Trigonal Ca2PCl from first principles

This crystal was derived from Ca2SbCl (P3m1; itself a randomly generated crystal) by replacing Sb by P.

Method
PBEsol: plane-wave DFT (VASP), gave the structure
G0W0@PBEsol: many-body GW (VASP), at the PBEsol geometry
PET-MAD-S 1.6: machine-learned potential, relaxed for itself
GLLB-SC: DFT with a model potential (GPAW), at the PBEsol geometry

Computing times, on virtual CPUs of a shared Intel Xeon server
Method | k-points | One run
PBEsol (VASP) | 7×7×4 | not given
GLLB-SC (GPAW) | 7×7×4 | 86 s on 2 CPUs
HSE06@PBE (GPAW) | 4×4×2 | 43 s on 1 CPU
G0W0@PBEsol (VASP) | 3×3×2 | not given
PET-MAD-S 1.6 | n/a | under 1 s on 1 CPU
One run is the wall time to compute the 4-atom cell from scratch, at fixed geometry with those k-points, plus any analysis of its bands, orbitals and charges, which differs between methods.

The G0W0@PBEsol gap is rough, as its k-mesh is coarse. The formation energy's elemental references include orthorhombic P.

Structure
{"space_group": "P3m1 (No. 156)", "abc_angstrom": [4.215, 4.215, 7.205], "angles": [90, 90, 120], "sites": [["Cl", "1a", 0, 0, 0.0159], ["Ca", "1a", 0, 0, 0.6353], ["Ca", "1c", 0.6667, 0.3333, 0.2431], ["P", "1b", 0.3333, 0.6667, 0.4543]]}

Properties
Band gap (eV): PBEsol gives 1.86, G0W0@PBEsol gives 2.89, GLLB-SC gives 3.81
Formation energy (eV/atom): PBEsol gives −1.663, PET-MAD-S 1.6 gives −1.891
Volume per atom (Å³): PBEsol gives 27.72, PET-MAD-S 1.6 gives 28.59
Mean static permittivity: PBEsol gives 9.6
Bulk modulus (GPa): PBEsol gives 39, PET-MAD-S 1.6 gives 39
Harmonic-mean electron mass (m_e): PBEsol gives 0.751, GLLB-SC gives 0.763
Mean electronic permittivity: PBEsol gives 4.91
Shear modulus (GPa): PBEsol gives 10, PET-MAD-S 1.6 gives 10
Highest TO phonon at Γ (cm⁻¹): PBEsol gives 270, PET-MAD-S 1.6 gives 273

In PBEsol the gap is indirect; the valence edge is mainly P p and Ca d; the conduction edge is mainly Ca d.

Stability
At 0 K, PBEsol finds no imaginary vibration at the zone centre.